Relaxed structures from a DFT study of interstitial F at the C core of the basal 90° Shockley partial in SiC (P63mc)

They can include metastable forms and reference structures, such as a clean host or a free molecule. Learned potentials proposed many of the starting structures, and made any amorphous part.

The defect in the perfect supercell (C448FSi448, charge +1), relaxed in r2SCAN:
897
Lattice="18.6574 -20.1532 -1.5388 18.6574 20.1532 1.5388 0 0 12.3107" pbc="T T T"
C 17.752 -15.619 0.031
Si 15.97 -15.06 0.008
Si 21.331 -15.078 0.011
C 15.981 -13.187 0.001
C 21.325 -13.2 0.005
Si 14.205 -12.572 0.001
Si 19.549 -12.561 0.006
Si 24.877 -12.591 0
C 14.21 -10.683 0
C 19.547 -10.676 0.002
C 24.875 -10.697 0
Si 10.661 -10.074 0
Si 15.988 -10.058 0.001
Si 21.326 -10.06 0.001
Si 26.653 -10.075 0
C 10.661 -8.186 0
C 15.991 -8.174 0.001
C 21.324 -8.176 0
C 26.653 -8.187 0
Si 7.111 -7.563 0
Si 12.437 -7.551 0.001
Si 28.43 -7.559 0
Si 17.768 -7.543 0.001
Si 23.102 -7.548 0
C 7.111 -5.667 0
C 12.438 -5.657 0
C 17.769 -5.652 0
C 23.101 -5.656 0
C 28.431 -5.664 0
Si 5.337 -5.052 0
Si 31.981 -5.051 0
Si 10.662 -5.037 0
Si 15.991 -5.031 0
Si 21.324 -5.031 0
Si 26.654 -5.037 0
C 5.334 -3.16 0
C 31.984 -3.158 0
C 10.661 -3.149 0
C 15.992 -3.144 0
C 21.325 -3.144 0
C 26.656 -3.149 0
Si 3.561 -2.543 0
Si 8.885 -2.52 0
Si 14.215 -2.515 0
Si 19.547 -2.514 0
Si 24.878 -2.517 0
Si 30.206 -2.522 0
C 35.456 -0.808 0
C 3.553 -0.641 0
C 8.882 -0.625 0
C 14.214 -0.622 0
C 19.548 -0.621 0
C 24.881 -0.623 0
C 30.214 -0.625 0
Si 5.334 -0.005 0
Si 10.661 0 0
Si 15.992 0.001 0
Si 21.325 0.001 0
Si 26.657 0 0
Si 31.99 -0.003 0
Si 17.738 -17.467 0.074
C 18.659 -18.256 1.516
Si 20.435 -17.619 1.538
C 15.104 -15.733 1.537
C 20.43 -15.721 1.536
C 13.327 -13.22 1.539
C 18.663 -13.186 1.549
C 23.987 -13.222 1.539
Si 16.878 -12.569 1.543
Si 22.215 -12.577 1.544
C 11.55 -10.697 1.539
C 16.88 -10.681 1.54
C 22.212 -10.687 1.541
Si 13.324 -10.066 1.54
Si 18.658 -10.057 1.542
Si 23.99 -10.069 1.539
C 7.997 -8.191 1.539
C 13.325 -8.18 1.54
C 18.657 -8.173 1.54
C 23.989 -8.182 1.539
C 29.317 -8.192 1.539
Si 9.774 -7.557 1.539
Si 25.766 -7.554 1.539
Si 15.102 -7.546 1.54
Si 20.435 -7.545 1.539
C 9.774 -5.662 1.539
C 15.103 -5.654 1.539
C 20.435 -5.653 1.539
C 25.766 -5.66 1.539
C 31.095 -5.67 1.54
Si 7.998 -5.042 1.539
Si 13.326 -5.033 1.539
Si 18.658 -5.03 1.539
Si 23.99 -5.034 1.539
Si 29.318 -5.042 1.539
C 7.996 -3.152 1.539
C 29.32 -3.152 1.539
C 13.326 -3.146 1.539
C 18.658 -3.143 1.539
C 23.99 -3.146 1.539
Si 6.222 -2.524 1.539
Si 11.55 -2.517 1.539
Si 16.881 -2.514 1.539
Si 22.213 -2.515 1.539
Si 27.543 -2.519 1.539
Si 32.863 -2.534 1.545
C 6.217 -0.628 1.539
C 11.548 -0.623 1.539
C 16.881 -0.621 1.539
C 22.214 -0.622 1.539
C 27.547 -0.624 1.539
C 32.878 -0.63 1.542
Si 2.667 -0.018 1.53
Si 7.997 -0.002 1.539
Si 13.326 0.001 1.539
Si 18.659 0.001 1.539
Si 23.991 0.001 1.539
Si 29.322 -0.001 1.539
Si 34.657 -0.029 1.536
C 2.656 1.884 1.535
C 7.993 1.887 1.539
C 13.325 1.888 1.539
C 18.658 1.889 1.539
C 23.992 1.888 1.539
C 29.326 1.888 1.538
C 34.684 1.891 1.523
Si 4.448 2.519 1.542
Si 9.772 2.519 1.539
Si 15.103 2.518 1.539
Si 20.436 2.518 1.539
Si 25.768 2.519 1.539
Si 31.1 2.521 1.537
C 4.437 4.417 1.54
C 9.77 4.413 1.539
C 15.102 4.411 1.539
C 20.436 4.412 1.539
C 25.768 4.413 1.539
C 31.1 4.417 1.538
Si 7.995 5.039 1.539
Si 13.325 5.034 1.539
Si 18.658 5.033 1.539
Si 23.99 5.035 1.539
Si 29.32 5.04 1.539
C 7.994 6.927 1.539
C 13.325 6.922 1.539
C 18.658 6.921 1.539
C 23.991 6.923 1.539
C 29.32 6.928 1.539
Si 16.88 7.549 1.539
Si 11.548 7.553 1.539
Si 22.213 7.551 1.539
Si 27.542 7.557 1.539
C 11.547 9.447 1.539
C 16.88 9.443 1.539
C 22.213 9.445 1.539
C 27.543 9.452 1.539
Si 13.324 10.066 1.539
Si 18.658 10.061 1.539
Si 23.991 10.067 1.539
C 13.323 11.954 1.539
C 18.658 11.951 1.539
C 23.992 11.955 1.539
Si 15.099 12.575 1.539
Si 20.435 12.577 1.539
C 15.1 14.468 1.539
C 20.436 14.476 1.539
Si 18.659 15.085 1.539
C 18.655 17.015 1.539
Si 16.792 17.504 1.539
Si 18.645 19.467 1.539
Si 18.663 -15.059 1.561
C 0.913 -0.729 1.575
Si 17.772 -17.628 3.08
C 17.773 -15.73 3.078
Si 15.992 -15.106 3.078
Si 21.325 -15.102 3.08
C 15.993 -13.218 3.077
C 21.324 -13.214 3.079
Si 14.214 -12.587 3.078
Si 19.551 -12.568 3.085
Si 24.878 -12.591 3.078
C 14.215 -10.693 3.078
C 19.549 -10.68 3.081
C 24.877 -10.697 3.078
Si 10.661 -10.075 3.078
Si 15.99 -10.063 3.079
Si 21.326 -10.061 3.08
Si 26.654 -10.076 3.078
C 10.661 -8.186 3.078
C 15.991 -8.177 3.079
C 21.324 -8.176 3.078
C 26.653 -8.187 3.078
Si 7.11 -7.562 3.078
Si 12.437 -7.551 3.079
Si 28.43 -7.559 3.078
Si 17.768 -7.544 3.078
Si 23.102 -7.549 3.078
C 7.11 -5.666 3.078
C 12.438 -5.658 3.078
C 17.768 -5.652 3.078
C 23.101 -5.656 3.078
C 28.43 -5.664 3.078
Si 31.98 -5.051 3.08
Si 5.335 -5.048 3.079
Si 10.662 -5.037 3.078
Si 15.991 -5.031 3.078
Si 21.324 -5.031 3.078
Si 26.654 -5.037 3.078
C 5.334 -3.156 3.079
C 31.98 -3.159 3.082
C 10.66 -3.149 3.078
C 15.992 -3.144 3.078
C 21.325 -3.144 3.078
C 26.655 -3.149 3.078
Si 3.563 -2.53 3.083
Si 8.885 -2.52 3.078
Si 14.215 -2.515 3.078
Si 19.547 -2.514 3.078
Si 24.878 -2.517 3.077
Si 30.204 -2.522 3.079
C 3.55 -0.629 3.074
C 8.882 -0.625 3.078
C 14.214 -0.622 3.078
C 19.548 -0.621 3.078
C 24.881 -0.623 3.078
C 30.211 -0.626 3.078
C 35.539 -0.643 3.075
Si 5.331 -0.003 3.078
Si 10.661 0 3.078
Si 15.992 0.001 3.078
Si 21.325 0.001 3.078
Si 26.657 0 3.078
Si 31.985 -0.003 3.079
C 5.328 1.887 3.079
C 10.659 1.888 3.078
C 15.992 1.888 3.078
C 21.325 1.889 3.078
C 26.659 1.888 3.077
C 31.993 1.887 3.074
Si 7.108 2.52 3.078
Si 12.437 2.518 3.078
Si 17.769 2.518 3.078
Si 23.102 2.518 3.078
Si 28.434 2.52 3.077
Si 33.765 2.52 3.073
C 7.105 4.415 3.078
C 12.436 4.412 3.078
C 17.769 4.411 3.078
C 23.102 4.412 3.078
C 28.434 4.414 3.078
Si 5.332 5.043 3.079
Si 10.66 5.036 3.078
Si 15.991 5.033 3.078
Si 21.324 5.033 3.078
Si 26.655 5.037 3.078
Si 31.982 5.044 3.079
C 10.659 6.924 3.078
C 15.991 6.921 3.078
C 21.324 6.922 3.078
C 26.656 6.925 3.078
Si 19.547 7.549 3.078
Si 8.884 7.557 3.078
Si 14.214 7.55 3.078
Si 24.878 7.553 3.078
Si 30.206 7.562 3.079
C 14.214 9.445 3.078
C 19.547 9.444 3.078
C 24.879 9.448 3.078
C 8.883 9.452 3.078
Si 10.66 10.072 3.078
Si 15.991 10.063 3.078
Si 21.325 10.065 3.078
Si 26.655 10.073 3.078
C 15.991 11.952 3.079
C 21.325 11.954 3.078
Si 12.436 12.587 3.078
Si 17.769 12.575 3.078
Si 23.106 12.58 3.078
C 17.768 14.475 3.078
C 23.109 14.473 3.078
Si 15.979 15.067 3.091
Si 21.336 15.079 3.081
C 15.971 16.942 3.102
C 21.345 16.962 3.082
Si 19.582 17.54 3.139
C 18.661 -18.265 4.616
Si 20.437 -17.628 4.616
C 15.108 -15.737 4.617
C 20.435 -15.733 4.616
Si 18.661 -15.102 4.616
C 13.329 -13.223 4.617
C 18.66 -13.214 4.616
C 23.988 -13.222 4.616
Si 16.881 -12.583 4.617
Si 22.215 -12.584 4.616
C 11.551 -10.698 4.617
C 16.881 -10.689 4.616
C 22.213 -10.691 4.616
Si 13.326 -10.07 4.617
Si 18.657 -10.058 4.616
Si 23.99 -10.07 4.616
C 7.997 -8.19 4.617
C 13.326 -8.183 4.617
C 18.656 -8.174 4.617
C 23.989 -8.183 4.616
C 29.317 -8.192 4.617
Si 9.773 -7.557 4.617
Si 25.766 -7.554 4.616
Si 15.102 -7.547 4.617
Si 20.435 -7.545 4.617
C 9.773 -5.662 4.617
C 15.103 -5.655 4.617
C 20.435 -5.653 4.616
C 25.766 -5.66 4.616
C 31.093 -5.669 4.618
Si 7.998 -5.041 4.617
Si 13.326 -5.033 4.617
Si 18.658 -5.03 4.617
Si 23.989 -5.034 4.616
Si 29.317 -5.042 4.617
C 7.996 -3.151 4.617
C 29.319 -3.152 4.617
C 13.326 -3.146 4.617
C 18.658 -3.143 4.616
C 23.99 -3.146 4.616
Si 6.222 -2.522 4.618
Si 11.55 -2.517 4.617
Si 16.881 -2.514 4.617
Si 22.213 -2.515 4.616
Si 27.542 -2.519 4.617
Si 32.87 -2.527 4.618
C 0.882 -0.625 4.61
C 6.215 -0.626 4.617
C 11.548 -0.623 4.617
C 16.881 -0.621 4.617
C 22.214 -0.622 4.616
C 27.546 -0.624 4.617
C 32.876 -0.629 4.616
Si 2.663 -0.001 4.614
Si 7.995 -0.001 4.617
Si 13.326 0.001 4.617
Si 18.659 0.001 4.617
Si 23.991 0.001 4.616
Si 29.321 -0.001 4.617
Si 34.649 -0.006 4.616
C 2.662 1.891 4.613
C 7.992 1.888 4.617
C 13.325 1.888 4.617
C 18.658 1.888 4.616
C 23.992 1.888 4.616
C 29.326 1.888 4.616
C 34.656 1.888 4.613
Si 4.442 2.523 4.617
Si 9.772 2.519 4.617
Si 15.103 2.518 4.616
Si 20.436 2.518 4.616
Si 25.768 2.519 4.616
Si 31.1 2.521 4.616
C 4.44 4.418 4.616
C 9.77 4.413 4.617
C 15.102 4.411 4.616
C 20.436 4.412 4.616
C 25.768 4.413 4.616
C 31.099 4.415 4.617
Si 7.995 5.039 4.617
Si 13.325 5.034 4.617
Si 18.658 5.033 4.616
Si 23.99 5.035 4.617
Si 29.32 5.039 4.617
C 7.995 6.927 4.616
C 13.325 6.922 4.617
C 18.658 6.921 4.617
C 23.99 6.923 4.617
C 29.32 6.927 4.617
Si 16.88 7.549 4.617
Si 11.548 7.553 4.617
Si 22.213 7.551 4.617
Si 27.543 7.557 4.617
C 11.547 9.447 4.617
C 16.881 9.443 4.617
C 22.213 9.446 4.617
C 27.543 9.452 4.617
Si 13.324 10.066 4.617
Si 18.658 10.063 4.617
Si 23.99 10.069 4.617
C 13.323 11.954 4.617
C 18.658 11.953 4.617
C 23.991 11.957 4.618
Si 15.099 12.574 4.622
Si 20.436 12.578 4.619
C 15.096 14.465 4.627
C 20.436 14.473 4.619
Si 18.654 15.077 4.628
C 18.651 16.962 4.637
Si 16.876 17.606 4.619
Si 18.648 20.142 4.607
Si 19.551 -12.568 6.148
Si 17.772 -17.628 6.153
C 17.773 -15.73 6.154
Si 15.992 -15.106 6.155
Si 21.325 -15.102 6.153
C 15.993 -13.218 6.156
C 21.324 -13.214 6.154
Si 14.214 -12.587 6.155
Si 24.878 -12.591 6.155
C 14.215 -10.693 6.155
C 19.549 -10.68 6.152
C 24.876 -10.697 6.155
Si 10.661 -10.075 6.155
Si 15.99 -10.063 6.154
Si 21.326 -10.061 6.153
Si 26.654 -10.076 6.155
C 10.661 -8.186 6.155
C 15.991 -8.177 6.154
C 21.324 -8.176 6.155
C 26.653 -8.187 6.155
Si 7.109 -7.56 6.155
Si 12.437 -7.551 6.155
Si 28.429 -7.559 6.155
Si 17.768 -7.544 6.155
Si 23.101 -7.549 6.155
C 7.108 -5.665 6.155
C 12.438 -5.658 6.155
C 17.768 -5.652 6.155
C 23.101 -5.656 6.155
C 28.429 -5.664 6.155
Si 5.332 -5.044 6.155
Si 10.662 -5.037 6.155
Si 15.991 -5.031 6.155
Si 21.324 -5.031 6.155
Si 26.653 -5.038 6.155
Si 31.981 -5.047 6.155
C 5.33 -3.153 6.155
C 31.984 -3.156 6.155
C 10.661 -3.148 6.155
C 15.992 -3.144 6.155
C 21.325 -3.144 6.155
C 26.654 -3.149 6.155
Si 3.555 -2.523 6.155
Si 8.886 -2.519 6.155
Si 14.215 -2.515 6.155
Si 19.547 -2.514 6.155
Si 24.878 -2.517 6.155
Si 30.206 -2.522 6.155
C 3.548 -0.625 6.155
C 8.882 -0.624 6.155
C 14.214 -0.622 6.155
C 19.548 -0.621 6.155
C 24.88 -0.623 6.155
C 30.211 -0.626 6.155
C 35.538 -0.63 6.155
Si 5.328 -0.001 6.155
Si 10.66 0 6.155
Si 15.992 0.001 6.155
Si 21.325 0.001 6.155
Si 26.656 0 6.155
Si 31.986 -0.003 6.155
C 5.327 1.889 6.155
C 10.659 1.888 6.155
C 15.991 1.888 6.155
C 21.325 1.888 6.155
C 26.659 1.888 6.155
C 31.991 1.887 6.155
Si 7.106 2.52 6.155
Si 12.437 2.518 6.155
Si 17.769 2.518 6.155
Si 23.102 2.518 6.155
Si 28.435 2.519 6.155
Si 33.764 2.521 6.155
C 7.105 4.415 6.155
C 12.436 4.412 6.155
C 17.769 4.411 6.155
C 23.102 4.412 6.155
C 28.434 4.414 6.155
Si 5.332 5.043 6.155
Si 10.66 5.036 6.155
Si 15.991 5.033 6.155
Si 21.324 5.033 6.155
Si 26.655 5.037 6.155
Si 31.985 5.042 6.155
C 10.659 6.924 6.155
C 15.991 6.921 6.155
C 21.325 6.922 6.155
C 26.656 6.925 6.155
Si 19.547 7.549 6.155
Si 8.884 7.557 6.155
Si 14.214 7.55 6.155
Si 24.878 7.554 6.155
Si 30.207 7.56 6.155
C 14.213 9.444 6.156
C 19.548 9.443 6.155
C 24.878 9.448 6.156
C 8.883 9.452 6.155
Si 10.66 10.073 6.155
Si 15.991 10.062 6.157
Si 21.325 10.066 6.156
Si 26.654 10.074 6.156
C 15.991 11.949 6.158
C 21.325 11.955 6.157
Si 12.436 12.588 6.156
Si 17.766 12.576 6.158
Si 23.101 12.587 6.156
C 17.764 14.47 6.161
C 23.1 14.485 6.155
Si 15.988 15.096 6.159
Si 21.324 15.103 6.157
C 15.99 16.99 6.158
C 21.322 16.997 6.156
Si 19.546 17.624 6.162
C 18.659 -18.256 7.717
Si 20.435 -17.619 7.694
C 15.104 -15.733 7.696
C 20.43 -15.721 7.696
Si 18.663 -15.059 7.672
C 13.327 -13.22 7.694
C 18.663 -13.186 7.684
C 23.987 -13.222 7.694
Si 16.878 -12.569 7.69
Si 22.215 -12.577 7.689
C 11.55 -10.697 7.694
C 16.88 -10.681 7.693
C 22.212 -10.687 7.692
Si 13.324 -10.066 7.693
Si 18.658 -10.057 7.691
Si 23.99 -10.069 7.693
C 7.997 -8.19 7.693
C 13.326 -8.18 7.693
C 18.657 -8.173 7.693
C 23.989 -8.182 7.694
C 29.317 -8.192 7.694
Si 9.773 -7.556 7.694
Si 25.766 -7.554 7.694
Si 15.102 -7.546 7.693
Si 20.435 -7.545 7.694
C 9.773 -5.662 7.694
C 15.103 -5.654 7.694
C 20.435 -5.653 7.694
C 25.766 -5.66 7.694
C 31.093 -5.669 7.693
Si 7.998 -5.041 7.693
Si 13.326 -5.033 7.694
Si 18.658 -5.03 7.694
Si 23.99 -5.034 7.694
Si 29.317 -5.042 7.694
C 7.996 -3.151 7.694
C 29.319 -3.152 7.693
C 13.326 -3.146 7.694
C 18.658 -3.143 7.694
C 23.99 -3.146 7.694
Si 6.222 -2.522 7.693
Si 11.55 -2.517 7.694
Si 16.881 -2.514 7.694
Si 22.213 -2.515 7.694
Si 27.542 -2.519 7.694
Si 32.87 -2.527 7.693
C 0.882 -0.625 7.7
C 6.215 -0.626 7.694
C 11.548 -0.623 7.694
C 16.881 -0.621 7.694
C 22.214 -0.622 7.694
C 27.546 -0.624 7.694
C 32.876 -0.629 7.694
Si 2.663 -0.001 7.697
Si 7.995 -0.001 7.694
Si 13.326 0.001 7.694
Si 18.659 0.001 7.694
Si 23.991 0.001 7.694
Si 29.321 -0.001 7.694
Si 34.649 -0.006 7.694
C 2.662 1.891 7.698
C 7.992 1.888 7.694
C 13.325 1.888 7.694
C 18.658 1.888 7.694
C 23.992 1.888 7.694
C 29.326 1.888 7.695
C 34.656 1.888 7.698
Si 4.442 2.523 7.694
Si 9.772 2.519 7.694
Si 15.103 2.518 7.694
Si 20.436 2.518 7.694
Si 25.768 2.519 7.694
Si 31.1 2.521 7.695
C 4.44 4.418 7.694
C 9.77 4.413 7.694
C 15.102 4.411 7.694
C 20.436 4.412 7.694
C 25.768 4.413 7.694
C 31.099 4.415 7.694
Si 7.995 5.039 7.694
Si 13.325 5.034 7.694
Si 18.658 5.032 7.694
Si 23.99 5.035 7.694
Si 29.32 5.039 7.694
C 7.995 6.927 7.694
C 13.325 6.922 7.694
C 18.658 6.92 7.694
C 23.99 6.923 7.694
C 29.32 6.927 7.694
Si 16.881 7.548 7.694
Si 11.549 7.554 7.694
Si 22.213 7.551 7.694
Si 27.543 7.557 7.694
C 11.548 9.448 7.694
C 16.881 9.441 7.694
C 22.214 9.445 7.694
C 27.543 9.452 7.694
Si 13.325 10.068 7.694
Si 18.659 10.062 7.694
Si 23.99 10.07 7.694
C 13.324 11.957 7.694
C 18.659 11.951 7.694
C 23.99 11.96 7.694
Si 15.101 12.581 7.694
Si 20.435 12.583 7.694
C 15.1 14.478 7.694
C 20.433 14.481 7.694
Si 18.656 15.099 7.694
C 18.655 16.994 7.694
Si 16.878 17.625 7.694
Si 18.655 20.151 7.694
Si 17.738 -17.466 9.159
C 17.752 -15.619 9.202
Si 15.97 -15.06 9.225
Si 21.331 -15.078 9.222
C 15.981 -13.187 9.232
C 21.325 -13.2 9.228
Si 14.205 -12.572 9.232
Si 19.549 -12.561 9.227
Si 24.877 -12.591 9.233
C 14.21 -10.683 9.233
C 19.547 -10.676 9.231
C 24.875 -10.697 9.233
Si 10.66 -10.074 9.232
Si 15.988 -10.058 9.232
Si 21.326 -10.06 9.232
Si 26.653 -10.076 9.233
C 10.662 -8.186 9.232
C 15.991 -8.174 9.232
C 21.324 -8.176 9.233
C 26.653 -8.187 9.233
Si 7.11 -7.562 9.232
Si 12.437 -7.55 9.232
Si 28.43 -7.559 9.233
Si 17.768 -7.543 9.232
Si 23.102 -7.548 9.233
C 7.11 -5.666 9.232
C 12.438 -5.657 9.233
C 17.769 -5.652 9.233
C 23.101 -5.656 9.233
C 28.43 -5.664 9.233
Si 31.98 -5.051 9.23
Si 5.335 -5.048 9.232
Si 10.662 -5.037 9.233
Si 15.992 -5.031 9.233
Si 21.324 -5.031 9.233
Si 26.654 -5.037 9.233
C 5.334 -3.156 9.232
C 31.98 -3.159 9.229
C 10.66 -3.149 9.233
C 15.992 -3.144 9.233
C 21.325 -3.144 9.233
C 26.655 -3.149 9.233
Si 3.563 -2.53 9.227
Si 8.885 -2.52 9.233
Si 14.215 -2.515 9.233
Si 19.547 -2.514 9.233
Si 24.878 -2.517 9.233
Si 30.204 -2.522 9.231
C 3.55 -0.629 9.237
C 8.882 -0.625 9.233
C 14.214 -0.622 9.233
C 19.548 -0.621 9.233
C 24.881 -0.623 9.233
C 30.211 -0.626 9.233
C 35.539 -0.643 9.236
Si 5.331 -0.003 9.233
Si 10.661 0 9.233
Si 15.992 0.001 9.233
Si 21.325 0.001 9.233
Si 26.657 0 9.233
Si 31.985 -0.003 9.232
C 5.328 1.887 9.232
C 10.659 1.888 9.233
C 15.991 1.888 9.233
C 21.325 1.888 9.233
C 26.659 1.888 9.233
C 31.993 1.887 9.236
Si 7.108 2.52 9.233
Si 12.437 2.518 9.233
Si 17.769 2.518 9.233
Si 23.102 2.518 9.233
Si 28.434 2.52 9.233
Si 33.765 2.52 9.238
C 7.105 4.415 9.233
C 12.436 4.412 9.233
C 17.769 4.411 9.233
C 23.102 4.412 9.233
C 28.434 4.414 9.233
Si 5.332 5.043 9.231
Si 10.66 5.036 9.233
Si 15.991 5.033 9.233
Si 21.324 5.033 9.233
Si 26.655 5.037 9.233
Si 31.982 5.044 9.232
C 10.659 6.924 9.233
C 15.991 6.921 9.233
C 21.325 6.922 9.233
C 26.656 6.925 9.233
Si 19.547 7.549 9.233
Si 8.884 7.557 9.233
Si 14.214 7.55 9.233
Si 24.878 7.554 9.232
Si 30.206 7.562 9.232
C 14.214 9.444 9.233
C 19.548 9.443 9.233
C 24.879 9.448 9.232
C 8.883 9.452 9.233
Si 10.66 10.072 9.233
Si 15.991 10.062 9.232
Si 21.325 10.066 9.232
Si 26.654 10.074 9.232
C 15.991 11.949 9.231
C 21.325 11.955 9.232
Si 12.436 12.588 9.232
Si 17.766 12.576 9.23
Si 23.101 12.587 9.232
C 17.764 14.47 9.227
C 23.1 14.485 9.233
Si 15.988 15.096 9.23
Si 21.324 15.103 9.232
C 15.99 16.99 9.231
C 21.322 16.997 9.232
Si 19.546 17.624 9.226
C 0.912 -0.729 10.736
F 18.305 -19.196 10.772
C 18.673 -17.749 10.772
Si 20.522 -17.54 10.772
C 15.112 -15.718 10.772
C 20.446 -15.668 10.772
Si 18.651 -15.04 10.772
C 13.325 -13.216 10.772
C 18.658 -13.175 10.772
C 23.985 -13.222 10.772
Si 16.872 -12.559 10.772
Si 22.214 -12.577 10.772
C 11.548 -10.696 10.772
C 16.878 -10.675 10.772
C 22.211 -10.687 10.772
Si 13.322 -10.063 10.772
Si 18.657 -10.055 10.772
Si 23.99 -10.068 10.772
C 7.998 -8.191 10.771
C 13.325 -8.178 10.772
C 18.658 -8.172 10.772
C 23.989 -8.182 10.772
C 29.317 -8.192 10.772
Si 9.774 -7.557 10.772
Si 25.766 -7.554 10.772
Si 15.102 -7.545 10.772
Si 20.436 -7.544 10.772
C 9.774 -5.662 10.772
C 15.103 -5.654 10.772
C 20.435 -5.653 10.772
C 25.766 -5.66 10.772
C 31.095 -5.67 10.771
Si 7.998 -5.042 10.771
Si 13.326 -5.033 10.772
Si 18.658 -5.03 10.772
Si 23.99 -5.034 10.772
Si 29.318 -5.042 10.772
C 7.996 -3.152 10.772
C 29.32 -3.152 10.772
C 13.326 -3.146 10.772
C 18.658 -3.143 10.772
C 23.99 -3.146 10.772
Si 6.222 -2.524 10.771
Si 11.55 -2.517 10.772
Si 16.881 -2.514 10.772
Si 22.213 -2.515 10.772
Si 27.543 -2.519 10.772
Si 32.863 -2.534 10.766
C 6.217 -0.628 10.772
C 11.548 -0.623 10.772
C 16.881 -0.621 10.772
C 22.214 -0.622 10.772
C 27.547 -0.624 10.772
C 32.878 -0.63 10.769
Si 2.666 -0.019 10.78
Si 7.997 -0.002 10.772
Si 13.326 0 10.772
Si 18.659 0.001 10.772
Si 23.991 0.001 10.772
Si 29.322 -0.001 10.772
Si 34.657 -0.029 10.775
C 2.656 1.884 10.776
C 7.993 1.887 10.772
C 13.325 1.888 10.772
C 18.658 1.888 10.772
C 23.992 1.888 10.772
C 29.326 1.888 10.773
C 34.684 1.891 10.787
Si 4.448 2.519 10.768
Si 9.772 2.519 10.772
Si 15.103 2.518 10.772
Si 20.436 2.518 10.772
Si 25.768 2.519 10.772
Si 31.1 2.521 10.774
C 4.437 4.417 10.771
C 9.77 4.413 10.772
C 15.102 4.411 10.772
C 20.436 4.412 10.772
C 25.768 4.413 10.772
C 31.1 4.417 10.773
Si 7.995 5.039 10.772
Si 13.325 5.034 10.772
Si 18.658 5.033 10.772
Si 23.99 5.035 10.772
Si 29.32 5.04 10.772
C 7.994 6.927 10.772
C 13.325 6.922 10.772
C 18.658 6.921 10.772
C 23.99 6.923 10.771
C 29.32 6.928 10.771
Si 16.88 7.549 10.772
Si 11.548 7.553 10.772
Si 22.213 7.551 10.771
Si 27.542 7.557 10.771
C 11.547 9.447 10.772
C 16.881 9.443 10.771
C 22.213 9.446 10.771
C 27.543 9.452 10.771
Si 13.324 10.066 10.771
Si 18.658 10.063 10.771
Si 23.99 10.069 10.771
C 13.323 11.954 10.771
C 18.658 11.953 10.771
C 23.991 11.957 10.77
Si 15.099 12.574 10.767
Si 20.436 12.578 10.769
C 15.096 14.465 10.761
C 20.436 14.473 10.769
Si 18.654 15.077 10.761
C 18.651 16.962 10.751
Si 16.876 17.606 10.769
Si 18.648 20.142 10.782
Si 19.582 17.541 12.249
C 5.327 1.886 12.311
C 10.659 1.888 12.311
C 15.991 1.888 12.311
C 21.325 1.889 12.311
C 26.658 1.888 12.311
C 31.998 1.89 12.311
Si 7.108 2.52 12.311
Si 12.437 2.518 12.311
Si 17.769 2.518 12.311
Si 23.102 2.518 12.311
Si 28.434 2.52 12.311
Si 33.771 2.536 12.311
C 7.103 4.414 12.311
C 12.436 4.412 12.311
C 17.769 4.411 12.311
C 23.102 4.412 12.311
C 28.434 4.414 12.311
Si 5.33 5.043 12.311
Si 10.66 5.036 12.311
Si 15.991 5.033 12.311
Si 21.324 5.033 12.31
Si 26.655 5.037 12.311
Si 31.983 5.049 12.311
C 10.659 6.924 12.311
C 15.991 6.921 12.311
C 21.324 6.922 12.31
C 26.656 6.925 12.311
Si 19.547 7.549 12.31
Si 8.884 7.558 12.311
Si 14.214 7.55 12.311
Si 24.878 7.553 12.31
Si 30.204 7.563 12.311
C 14.214 9.445 12.31
C 19.547 9.444 12.31
C 24.879 9.448 12.31
C 8.883 9.452 12.311
Si 10.66 10.072 12.311
Si 15.991 10.063 12.31
Si 21.325 10.065 12.31
Si 26.655 10.074 12.31
C 15.991 11.952 12.309
C 21.325 11.954 12.31
Si 12.436 12.587 12.31
Si 17.769 12.575 12.311
Si 23.106 12.58 12.31
C 17.768 14.475 12.31
C 23.109 14.473 12.31
Si 15.979 15.068 12.297
Si 21.336 15.079 12.307
C 15.97 16.942 12.286
C 21.345 16.962 12.306
